Relaxed structures from a DFT study of H2O adsorbed on fluorinated hexagonal La2O3(0001), with 15.0 F per nm²

They can include metastable forms and reference structures, such as a clean host or a free molecule. Learned potentials proposed many of the starting structures, and made any amorphous part.

A slab (F18H2La36O46), relaxed in r2SCAN+rVV10 with the first 45 atoms held:
102
Lattice="11.7859 0 0 -5.893 10.2069 0 0 0 28" pbc="T T F"
O 1.963 1.134 5
O 5.891 1.134 5
O 9.82 1.134 5
O -0.001 4.536 5
O 3.927 4.536 5
O 7.856 4.536 5
O -1.966 7.938 5
O 1.963 7.938 5
O 5.891 7.938 5
La -0.001 2.267 5.603
La 3.928 2.267 5.603
La 7.856 2.267 5.603
La -1.965 5.67 5.603
La 1.963 5.67 5.603
La 5.892 5.67 5.603
La -3.93 9.072 5.603
La -0.001 9.072 5.603
La 3.928 9.072 5.603
O 3.926 0 7.106
O 7.855 0 7.106
O 11.784 0 7.106
O 1.962 3.402 7.106
O 5.891 3.402 7.106
O 9.82 3.402 7.106
O -0.002 6.805 7.106
O 3.926 6.805 7.106
O 7.855 6.805 7.106
La 1.96 1.131 8.585
La 5.888 1.131 8.585
La 9.817 1.131 8.585
La -0.005 4.533 8.585
La 3.924 4.533 8.585
La 7.853 4.533 8.585
La -1.969 7.936 8.585
La 1.96 7.936 8.585
La 5.888 7.936 8.585
O -0.004 2.265 9.241
O 3.924 2.265 9.241
O 7.853 2.265 9.241
O -1.968 5.668 9.241
O 1.96 5.668 9.241
O 5.889 5.668 9.241
O -3.933 9.07 9.241
O -0.004 9.07 9.241
O 3.924 9.07 9.241
O 1.999 1.094 10.954
O -2.018 7.913 10.973
O 5.874 7.995 10.97
O 9.707 1.039 11.112
O 5.889 1.268 11.126
O 3.958 4.517 11.142
O 7.945 4.486 11.136
O -0.009 4.563 11.125
O 1.974 7.916 11.152
La 0.023 2.173 11.743
La 3.81 2.252 11.668
La 7.877 2.259 11.713
La -1.906 5.756 11.716
La 5.966 5.788 11.705
La 3.945 8.98 11.703
La -3.93 9.076 11.734
La 1.972 5.638 11.755
La -0.096 9.101 11.781
O 1.752 2.978 13.174
O 4.443 6.732 13.23
O -0.33 7.217 13.226
O -4.076 7.204 13.384
O -2.174 9.988 13.377
O -5.61 10.17 13.395
O -1.291 2.824 13.562
F 6.17 4.323 13.628
O 1.149 9.947 13.646
F 4.322 2.512 14.074
F 7.821 2.423 14.215
F -2.125 5.326 14.186
O 1.929 5.652 14.16
F 3.619 9.208 14.172
La 2.161 1.166 14.748
La -2.094 7.795 14.793
La 5.8 8.122 14.768
La 0.154 4.256 14.856
La 3.991 4.875 14.898
La 1.581 7.84 14.885
La 9.904 1.232 15.107
La 5.902 1.037 15.174
La 7.805 4.536 15.499
F -3.963 9.117 15.654
F 0.206 2.019 15.868
F 2.323 3.532 15.915
F 5.978 5.969 15.859
F -0.173 6.377 15.908
F 3.645 6.993 15.93
F -0.289 9.014 15.911
F 5.879 3.324 16.153
F 9.742 3.438 16.238
F 3.872 0.904 16.294
F -3.186 6.458 16.425
F 4.986 9.688 16.369
F 7.902 1.118 16.493
O 2.278 8.798 17.205
H 3.234 8.661 17.27
H 2.145 9.755 17.314

A slab (F18H2La36O46), relaxed in r2SCAN+rVV10 with the first 45 atoms held:
102
Lattice="11.7859 0 0 -5.893 10.2069 0 0 0 28" pbc="T T F"
O 1.963 1.134 5
O 5.891 1.134 5
O 9.82 1.134 5
O -0.001 4.536 5
O 3.927 4.536 5
O 7.856 4.536 5
O -1.966 7.938 5
O 1.963 7.938 5
O 5.891 7.938 5
La -0.001 2.267 5.603
La 3.928 2.267 5.603
La 7.856 2.267 5.603
La -1.965 5.67 5.603
La 1.963 5.67 5.603
La 5.892 5.67 5.603
La -3.93 9.072 5.603
La -0.001 9.072 5.603
La 3.928 9.072 5.603
O 3.926 0 7.106
O 7.855 0 7.106
O 11.784 0 7.106
O 1.962 3.402 7.106
O 5.891 3.402 7.106
O 9.82 3.402 7.106
O -0.002 6.805 7.106
O 3.926 6.805 7.106
O 7.855 6.805 7.106
La 1.96 1.131 8.585
La 5.888 1.131 8.585
La 9.817 1.131 8.585
La -0.005 4.533 8.585
La 3.924 4.533 8.585
La 7.853 4.533 8.585
La -1.969 7.936 8.585
La 1.96 7.936 8.585
La 5.888 7.936 8.585
O -0.004 2.265 9.241
O 3.924 2.265 9.241
O 7.853 2.265 9.241
O -1.968 5.668 9.241
O 1.96 5.668 9.241
O 5.889 5.668 9.241
O -3.933 9.07 9.241
O -0.004 9.07 9.241
O 3.924 9.07 9.241
O 1.999 1.093 10.954
O -2.018 7.913 10.973
O 5.874 7.995 10.97
O 9.707 1.038 11.112
O 5.89 1.268 11.127
O 3.958 4.516 11.142
O 7.945 4.487 11.136
O -0.009 4.562 11.125
O 1.974 7.916 11.153
La 0.023 2.172 11.742
La 3.81 2.251 11.669
La 7.877 2.259 11.713
La -1.906 5.756 11.716
La 5.966 5.788 11.705
La 3.945 8.98 11.703
La -3.93 9.076 11.734
La 1.972 5.638 11.755
La -0.096 9.101 11.782
O 1.753 2.977 13.173
O 4.443 6.73 13.23
O -0.332 7.216 13.226
O -4.077 7.202 13.384
O -2.176 9.986 13.376
O -5.613 10.171 13.397
O -1.292 2.823 13.561
F 6.168 4.319 13.625
O 1.145 9.943 13.65
F 4.32 2.509 14.075
F 7.82 2.42 14.215
F -2.126 5.325 14.185
O 1.927 5.65 14.16
F 3.617 9.207 14.172
La 2.16 1.165 14.748
La -2.095 7.794 14.794
La 5.799 8.12 14.768
La 0.152 4.254 14.856
La 3.99 4.873 14.896
La 1.579 7.838 14.886
La 9.905 1.229 15.105
La 5.901 1.035 15.178
La 7.804 4.535 15.497
F -3.964 9.116 15.654
F 0.205 2.017 15.869
F 2.322 3.532 15.914
F 5.976 5.967 15.858
F -0.175 6.375 15.909
F 3.644 6.991 15.929
F -0.291 9.011 15.912
F 5.878 3.323 16.154
F 9.74 3.437 16.236
F 3.87 0.901 16.296
F -3.188 6.456 16.424
F 4.985 9.685 16.369
F 7.904 1.111 16.491
O 2.28 8.793 17.207
H 3.235 8.653 17.27
H 2.152 9.751 17.316

A slab (F18H2La36O46), relaxed in r2SCAN+rVV10 with the first 45 atoms held:
102
Lattice="11.7859 0 0 -5.893 10.2069 0 0 0 28" pbc="T T F"
O 1.963 1.134 5
O 5.891 1.134 5
O 9.82 1.134 5
O -0.001 4.536 5
O 3.927 4.536 5
O 7.856 4.536 5
O -1.966 7.938 5
O 1.963 7.938 5
O 5.891 7.938 5
La -0.001 2.267 5.603
La 3.928 2.267 5.603
La 7.856 2.267 5.603
La -1.965 5.67 5.603
La 1.963 5.67 5.603
La 5.892 5.67 5.603
La -3.93 9.072 5.603
La -0.001 9.072 5.603
La 3.928 9.072 5.603
O 3.926 0 7.106
O 7.855 0 7.106
O 11.784 0 7.106
O 1.962 3.402 7.106
O 5.891 3.402 7.106
O 9.82 3.402 7.106
O -0.002 6.805 7.106
O 3.926 6.805 7.106
O 7.855 6.805 7.106
La 1.96 1.131 8.585
La 5.888 1.131 8.585
La 9.817 1.131 8.585
La -0.005 4.533 8.585
La 3.924 4.533 8.585
La 7.853 4.533 8.585
La -1.969 7.936 8.585
La 1.96 7.936 8.585
La 5.888 7.936 8.585
O -0.004 2.265 9.241
O 3.924 2.265 9.241
O 7.853 2.265 9.241
O -1.968 5.668 9.241
O 1.96 5.668 9.241
O 5.889 5.668 9.241
O -3.933 9.07 9.241
O -0.004 9.07 9.241
O 3.924 9.07 9.241
O 2.013 1.101 10.963
O -2.039 7.909 10.972
O 5.885 7.986 10.969
O 9.715 1.034 11.099
O 5.885 1.283 11.12
O 3.954 4.524 11.147
O -0.009 4.567 11.122
O 1.977 7.915 11.129
O 7.94 4.476 11.159
La 0.023 2.174 11.748
La 7.888 2.238 11.722
La 3.817 2.263 11.693
La -1.911 5.751 11.7
La 5.96 5.782 11.72
La 3.949 8.972 11.694
La -3.938 9.086 11.736
La -0.105 9.101 11.744
La 1.967 5.649 11.752
O 1.747 3.011 13.18
O 4.451 6.763 13.232
O -0.317 7.241 13.214
O -4.08 7.169 13.397
O -2.163 10.031 13.397
O -5.576 10.18 13.385
O -1.325 2.834 13.537
O 1.123 9.936 13.553
F 6.129 4.295 13.672
F 3.65 9.235 14.132
F 4.318 2.569 14.152
F -2.075 5.351 14.172
O 1.906 5.729 14.163
F 7.821 2.365 14.251
La 2.155 1.185 14.765
La 0.13 4.29 14.824
La -2.083 7.804 14.767
La 5.814 8.119 14.79
La 3.906 4.949 14.933
La 1.581 7.946 14.873
La 9.917 1.211 15.132
La 5.923 1.005 15.152
La 7.829 4.585 15.411
F -3.913 9.133 15.643
F 0.192 2.076 15.855
F 2.204 3.557 15.91
F 5.946 5.919 15.865
F -0.159 6.418 15.907
F 3.583 7.143 15.926
F -0.339 9.019 15.923
F 7.954 0.199 16.156
F 9.673 3.402 16.24
F 3.892 1.073 16.345
F 5.183 9.774 16.3
F -3.188 6.482 16.4
F 6.442 3.011 16.469
H 5.087 3.69 17.435
O 4.248 4.179 17.413
H 3.559 3.51 17.516
